Relaxed structures from a DFT study of self-trapped holes (a peroxide at charge +2) in amorphous InGaZnO4 of low density (5.24 g/cm³)

They can include metastable forms and reference structures, such as a clean host or a free molecule. Learned potentials proposed many of the starting structures, and made any amorphous part.

A periodic cell (24 Ga, 24 In, 96 O and 24 Zn atoms, charge +2), relaxed in r2SCAN:
168
Lattice="13.1922 0 0 0 13.1922 0 0 0 13.1922" pbc="T T T"
O 3.653 1.827 0.066
O 11.483 2.678 0.325
O 6.086 8.227 0.333
O 9.849 6.795 0.422
Ga 8.177 0.731 0.473
O 12.268 11.71 0.511
O 2.693 12.614 0.548
In 11.559 0.485 0.582
Zn 12.93 3.938 0.751
O 7.152 5.388 0.862
O 0.488 0.82 1.016
Ga 9.875 3.303 1.055
O 12.866 5.918 1.221
Zn 7.234 11.167 1.322
O 8.449 2.263 1.443
O 1.403 9.807 1.546
Zn 4.381 6.274 1.634
In 0.987 11.881 1.579
O 5.374 12.057 1.692
O 3.306 4.601 1.76
O 8.318 12.682 1.835
In 4.071 0.518 1.985
O 2.678 7.299 2.048
In 10.904 6.431 2.165
Zn 5.867 8.607 2.21
Zn 1.029 2.102 2.361
O 10.298 4.43 2.439
In 1.483 5.649 2.451
O 10.941 0.443 2.626
Ga 7.394 5.851 2.581
O 4.239 9.527 2.697
O 7.308 9.8 2.682
O 0.431 3.855 2.792
Ga 2.507 8.972 2.807
O 5.744 6.722 2.944
O 2.778 1.806 2.994
O 5.465 1.871 2.967
Zn 7.319 2.378 2.99
Zn 4.075 3.284 3.011
O 8.854 6.852 3.208
O 0.082 11.936 3.441
Ga 9.28 13.106 3.385
O 7.194 4.279 3.525
O 3.094 12.299 3.452
O 11.793 7.563 3.69
Zn 8.402 8.699 3.667
In 4.871 11.192 3.698
Ga 12.268 0.199 3.904
O 0.395 1.46 4.211
O 8.594 1.408 4.282
Zn 10.092 4.413 4.313
O 1.274 6.254 4.446
Zn 4.773 6.023 4.512
O 1.749 9.283 4.479
O 4.243 4.259 4.638
O 9.233 11.622 4.562
O 5.943 12.675 4.637
Zn 11.206 9.025 4.688
In 2.276 0.48 4.778
O 11.844 4.955 4.939
Ga 12.718 6.532 4.935
Zn 0.652 10.819 4.927
Zn 5.44 1.303 4.975
In 0.114 3.443 4.953
O 5.988 9.988 5.22
Ga 7.198 4.252 5.333
O 4.164 7.614 5.342
O 11.28 0.219 5.403
O 9.414 8.63 5.385
In 7.375 11.526 5.582
O 8.925 4.767 5.715
In 2.171 7.681 5.734
O 3.694 1.601 5.787
O 6.925 7.048 5.769
O 12.073 10.246 5.792
O 6.725 2.606 5.941
Zn 8.934 6.654 5.891
Zn 10.677 11.667 5.94
Ga 8.247 1.541 6.121
Ga 3.483 3.42 6.1
O 6.22 5.766 6.082
Ga 5.596 8.453 6.057
O 1.36 12.25 6.075
O 1.713 3.878 6.208
O 0.007 7.457 6.518
O 12.472 2.785 6.794
O 7.723 13.151 6.854
In 11.397 1.167 7.245
O 9.485 2.248 7.339
Ga 9.299 9.063 7.256
O 7.976 10.37 7.41
Zn 12.433 9.153 7.546
O 4.423 3.971 7.557
O 9.162 7.296 7.698
O 2.502 7.184 7.793
O 10.46 12.501 7.792
Zn 0.691 3.454 7.863
O 5.524 8.605 7.892
Ga 1.196 12.187 7.872
Zn 6.041 4.862 8.002
Ga 0.778 6.688 8.147
O 10.667 9.714 8.272
Zn 8.525 12.403 8.361
O 0.309 10.64 8.52
O 13.072 0.216 8.55
O 7.769 4.63 8.722
Ga 6.792 9.678 8.724
Ga 9.197 3.433 8.751
O 2.731 12.538 8.779
O 0.187 5.161 8.883
O 1.864 2.808 9.226
In 4.107 7.677 9.176
O 13.014 7.901 9.169
In 11.664 11.603 9.225
In 3.771 3.834 9.523
O 10.293 4.804 9.522
O 4.992 5.74 9.474
In 8.777 6.413 9.54
O 6.033 11.097 9.536
O 3.019 9.456 9.643
Zn 2.714 1.054 9.675
O 7.966 8.775 9.807
In 3.997 11.292 9.801
O 4.415 1.889 9.928
Zn 11.857 6.203 9.914
O 9.545 2.28 10.22
In 0.994 9.28 10.198
Zn 9.896 9.325 10.179
O 8.56 12.485 10.227
Ga 13.012 0.962 10.307
O 12.478 2.688 10.412
O 10.417 7.364 10.639
O 11.497 13.165 10.722
In 0.84 4.039 10.808
O 11.53 10.266 10.774
Ga 9.711 0.56 10.873
O 5.329 8.021 10.93
O 2.708 4.838 11.024
O 1.399 0.689 11.199
Zn 6.834 12.142 11.164
In 10.873 3.656 11.288
O 7.719 6.386 11.413
O 4.597 12.537 11.377
In 5.738 5.705 11.468
O 12.444 5.269 11.625
In 5.2 1.603 11.774
O 5.206 3.755 11.904
O 1.406 7.824 11.927
In 7.228 8.914 11.885
O 0.871 10.497 11.91
O 9.205 9.387 12.194
O 6.888 0.626 12.392
Ga 10.399 8.05 12.411
Ga 12.247 10.407 12.446
Ga 4.502 8.076 12.588
O 6.596 10.836 12.636
O 9.753 0.572 12.716
O 9.425 4.158 12.66
Zn 13.118 6.859 12.69
O 3.536 9.592 12.787
Ga 1.894 1.134 12.918
O 1.296 3.198 12.899
In 3.327 4.062 12.905
Ga 8.505 5.698 12.946
O 4.234 6.272 12.887
O 12.023 8.61 13.029
Ga 1.732 9.258 13.021
In 4.477 11.416 13.126

A periodic cell (24 Ga, 24 In, 96 O and 24 Zn atoms, charge +2), relaxed in HSE06:
168
Lattice="13.1922 0 0 0 13.1922 0 0 0 13.1922" pbc="T T T"
O 3.648 1.813 0.068
O 6.07 8.25 0.312
O 11.488 2.664 0.367
O 9.87 6.758 0.396
Ga 8.184 0.741 0.465
O 12.263 11.715 0.488
In 11.551 0.485 0.601
O 2.681 12.609 0.565
Zn 12.935 3.928 0.77
O 7.163 5.396 0.845
O 0.48 0.816 1.015
Ga 9.885 3.305 1.062
O 12.874 5.913 1.23
Zn 7.227 11.177 1.325
O 8.457 2.267 1.438
O 1.41 9.813 1.533
Zn 4.363 6.276 1.612
In 0.96 11.875 1.551
O 3.297 4.601 1.75
O 5.353 12.049 1.685
O 8.32 12.693 1.827
In 4.067 0.502 2.004
O 2.666 7.293 2.06
In 10.894 6.426 2.151
Zn 5.859 8.612 2.195
Zn 1.037 2.087 2.371
O 10.303 4.437 2.444
In 1.484 5.643 2.459
O 10.947 0.412 2.637
Ga 7.392 5.855 2.56
O 4.235 9.523 2.723
O 7.3 9.799 2.678
O 0.45 3.847 2.808
Ga 2.504 8.972 2.8
O 5.739 6.717 2.92
O 2.783 1.79 2.995
O 5.464 1.861 2.964
Zn 7.316 2.384 2.978
Zn 4.07 3.276 3.011
O 8.847 6.869 3.157
O 0.108 11.935 3.428
Ga 9.273 13.1 3.384
O 7.192 4.289 3.511
O 3.138 12.31 3.493
O 11.775 7.513 3.705
Zn 8.4 8.695 3.658
In 4.886 11.184 3.703
Ga 12.283 0.182 3.904
O 0.408 1.442 4.218
O 8.602 1.406 4.279
Zn 10.141 4.407 4.326
O 1.284 6.258 4.446
Zn 4.784 6.023 4.5
O 1.753 9.27 4.476
O 4.214 4.269 4.63
O 9.221 11.63 4.572
O 5.958 12.661 4.634
Zn 11.208 8.99 4.697
In 2.288 0.471 4.79
Ga 12.733 6.505 4.94
Zn 0.664 10.817 4.925
Zn 5.442 1.29 4.971
In 0.138 3.413 4.963
O 11.883 4.92 4.97
O 5.994 9.987 5.235
Ga 7.221 4.255 5.313
O 11.308 0.198 5.406
O 4.167 7.598 5.365
O 9.412 8.62 5.397
In 7.372 11.53 5.594
O 8.936 4.784 5.69
In 2.177 7.677 5.725
O 3.696 1.602 5.78
O 6.908 7.024 5.792
O 12.079 10.23 5.777
O 6.742 2.617 5.923
Zn 8.918 6.657 5.936
Zn 10.684 11.656 5.935
Ga 8.249 1.541 6.114
Ga 3.488 3.418 6.096
O 6.237 5.761 6.067
Ga 5.592 8.453 6.061
O 1.372 12.245 6.083
O 1.717 3.862 6.213
O 0.012 7.446 6.515
O 12.485 2.753 6.793
O 7.72 13.159 6.849
In 11.401 1.153 7.233
O 9.494 2.239 7.334
Ga 9.294 9.067 7.263
O 7.976 10.372 7.409
O 4.418 3.955 7.562
Zn 12.438 9.165 7.552
O 9.12 7.314 7.734
O 2.502 7.21 7.791
O 10.471 12.498 7.792
Zn 0.682 3.467 7.868
O 5.531 8.615 7.893
Ga 1.196 12.196 7.878
Zn 6.035 4.853 8.01
Ga 0.784 6.701 8.141
O 10.667 9.713 8.263
Zn 8.534 12.425 8.357
O 0.307 10.654 8.539
O 13.074 0.22 8.551
Ga 9.198 3.42 8.747
O 7.779 4.618 8.703
Ga 6.785 9.703 8.723
O 2.73 12.547 8.78
O 0.202 5.178 8.884
O 1.849 2.808 9.237
In 4.122 7.685 9.162
O 13.035 7.918 9.169
In 11.666 11.608 9.227
In 3.741 3.835 9.505
O 10.298 4.798 9.511
O 4.974 5.735 9.477
In 8.785 6.381 9.546
O 6.017 11.13 9.502
O 3.038 9.465 9.642
Zn 2.721 1.058 9.698
O 7.943 8.833 9.837
In 3.999 11.307 9.785
Zn 11.865 6.211 9.914
O 4.408 1.923 9.969
O 9.55 2.289 10.222
In 1.031 9.272 10.188
Zn 9.867 9.329 10.186
O 8.538 12.531 10.222
Ga 13.011 0.97 10.304
O 12.483 2.693 10.444
O 10.404 7.364 10.629
O 11.49 13.182 10.693
In 0.841 4.037 10.823
O 11.448 10.319 10.789
Ga 9.714 0.57 10.876
O 5.325 8.024 10.915
O 2.713 4.802 11.036
O 1.39 0.695 11.207
Zn 6.812 12.172 11.153
In 10.874 3.669 11.273
O 7.71 6.33 11.384
O 4.584 12.533 11.371
In 5.719 5.703 11.466
O 12.451 5.275 11.613
In 5.208 1.641 11.799
O 1.408 7.835 11.928
In 7.212 8.951 11.89
O 0.842 10.482 11.884
O 5.221 3.768 11.975
O 9.181 9.358 12.232
O 6.88 0.651 12.399
Ga 10.387 8.039 12.406
Ga 12.224 10.403 12.43
Ga 4.495 8.091 12.563
O 6.585 10.86 12.627
O 9.762 0.573 12.717
O 9.45 4.149 12.66
Zn 13.122 6.862 12.699
O 3.532 9.607 12.782
Ga 1.891 1.129 12.924
O 1.299 3.197 12.908
In 3.325 4.043 12.913
Ga 8.508 5.679 12.922
O 4.227 6.294 12.868
O 12.009 8.61 13.007
Ga 1.729 9.273 13.007
In 4.469 11.43 13.116

A periodic cell (24 Ga, 24 In, 96 O and 24 Zn atoms, charge +1, net moment 1 μB), relaxed in HSE06:
168
Lattice="13.1922 0 0 0 13.1922 0 0 0 13.1922" pbc="T T T"
O 3.655 1.826 0.052
O 9.932 6.715 0.347
Ga 8.207 0.722 0.44
O 11.503 2.667 0.367
O 6.094 8.28 0.361
O 12.288 11.722 0.464
O 2.687 12.624 0.545
In 11.563 0.489 0.591
Zn 12.942 3.94 0.77
O 7.175 5.386 0.83
O 0.489 0.826 1.01
Ga 9.904 3.307 1.077
O 12.892 5.919 1.218
O 8.49 2.239 1.425
Zn 7.203 11.164 1.424
O 1.427 9.824 1.522
In 0.98 11.887 1.541
O 3.28 4.609 1.75
Zn 4.371 6.267 1.679
O 5.344 12.08 1.664
O 8.34 12.682 1.804
In 4.073 0.545 1.98
O 2.672 7.309 2.048
In 10.886 6.445 2.156
Zn 5.872 8.602 2.259
Zn 1.038 2.107 2.361
O 10.321 4.443 2.453
In 1.486 5.66 2.461
Ga 7.416 5.842 2.548
O 10.959 0.413 2.621
O 4.246 9.549 2.736
O 0.443 3.861 2.802
Ga 2.522 8.984 2.794
O 5.458 1.915 2.908
Zn 7.326 2.37 2.948
O 5.77 6.699 2.95
O 7.225 9.839 2.864
O 2.785 1.827 2.985
Zn 4.074 3.322 3.036
O 8.879 6.876 3.064
O 0.127 11.935 3.416
Ga 9.269 13.133 3.366
O 7.214 4.265 3.485
O 3.13 12.353 3.468
O 11.843 7.537 3.664
In 4.873 11.244 3.703
Zn 8.329 8.605 3.818
Ga 12.29 0.177 3.889
O 0.4 1.455 4.202
O 8.64 1.449 4.263
Zn 10.108 4.496 4.346
O 6.093 12.751 4.427
O 1.302 6.255 4.45
O 1.779 9.265 4.474
O 4.222 4.325 4.646
Zn 11.295 9.036 4.634
O 9.212 11.707 4.569
Zn 5.019 6.032 4.687
In 2.282 0.508 4.773
Zn 5.447 1.28 4.929
Ga 12.746 6.527 4.937
Zn 0.712 10.831 4.923
In 0.111 3.424 4.956
O 11.885 4.95 4.96
Ga 7.177 4.153 5.291
O 9.539 8.932 5.346
O 11.345 0.173 5.404
O 4.236 7.627 5.401
O 7.163 7.84 5.419
O 5.653 10.342 5.498
In 7.355 11.566 5.55
O 3.712 1.61 5.748
O 8.907 4.669 5.724
In 2.234 7.659 5.706
O 12.158 10.254 5.775
O 6.715 2.519 5.909
Zn 10.686 11.622 5.894
Ga 8.261 1.515 6.098
Ga 3.498 3.428 6.083
O 6.397 5.629 6.13
Ga 5.565 8.648 6.065
O 1.413 12.264 6.075
O 1.714 3.831 6.192
Zn 8.299 6.388 6.308
O 0.045 7.454 6.51
O 12.479 2.752 6.794
O 7.712 13.146 6.848
In 11.403 1.136 7.22
Ga 9.317 9.063 7.17
O 9.494 2.202 7.344
O 7.989 10.374 7.4
Zn 12.457 9.163 7.521
O 4.386 3.921 7.584
O 2.533 7.202 7.783
O 8.992 7.351 7.752
O 10.482 12.466 7.768
Zn 0.698 3.454 7.856
Zn 6.017 4.868 7.935
O 5.595 8.578 7.912
Ga 1.211 12.196 7.866
Ga 0.812 6.7 8.127
O 10.676 9.661 8.246
Zn 8.543 12.36 8.327
O 13.091 0.221 8.53
O 0.33 10.651 8.532
Ga 9.2 3.418 8.728
O 7.789 4.627 8.69
Ga 6.829 9.697 8.725
O 2.74 12.542 8.782
O 0.222 5.176 8.867
O 1.851 2.806 9.245
In 4.162 7.675 9.162
O 13.063 7.91 9.164
In 11.675 11.585 9.2
In 3.761 3.832 9.529
O 10.311 4.797 9.502
O 4.995 5.725 9.471
O 6.041 11.115 9.517
In 8.796 6.374 9.572
O 3.072 9.458 9.63
Zn 2.722 1.054 9.696
In 4.027 11.307 9.769
Zn 11.888 6.208 9.898
O 7.951 8.862 9.896
O 4.411 1.906 9.966
O 9.555 2.292 10.212
In 1.065 9.263 10.173
Zn 9.876 9.322 10.158
O 8.55 12.52 10.199
Ga 13.016 0.966 10.283
O 12.487 2.687 10.447
O 10.425 7.366 10.608
O 11.495 13.174 10.651
Ga 9.721 0.564 10.844
In 0.848 4.034 10.815
O 11.446 10.32 10.778
O 2.715 4.816 11.039
O 5.338 7.992 10.953
O 1.388 0.692 11.2
Zn 6.836 12.16 11.156
In 10.876 3.666 11.267
O 7.729 6.318 11.392
O 4.599 12.528 11.364
In 5.733 5.712 11.466
O 12.462 5.274 11.599
In 5.218 1.636 11.792
O 5.214 3.77 11.938
O 1.431 7.83 11.922
In 7.234 8.976 11.931
O 0.861 10.475 11.864
O 9.209 9.353 12.268
O 6.904 0.662 12.37
Ga 10.413 8.035 12.39
Ga 12.24 10.405 12.409
Ga 4.524 8.08 12.61
O 9.785 0.56 12.689
O 9.452 4.12 12.659
Zn 13.14 6.86 12.692
O 6.61 10.876 12.664
O 3.552 9.6 12.785
Ga 1.891 1.145 12.913
O 1.308 3.198 12.901
In 3.335 4.063 12.915
Ga 8.532 5.665 12.924
O 4.266 6.282 12.915
O 12.037 8.612 12.986
Ga 1.745 9.271 12.999
In 4.48 11.431 13.111
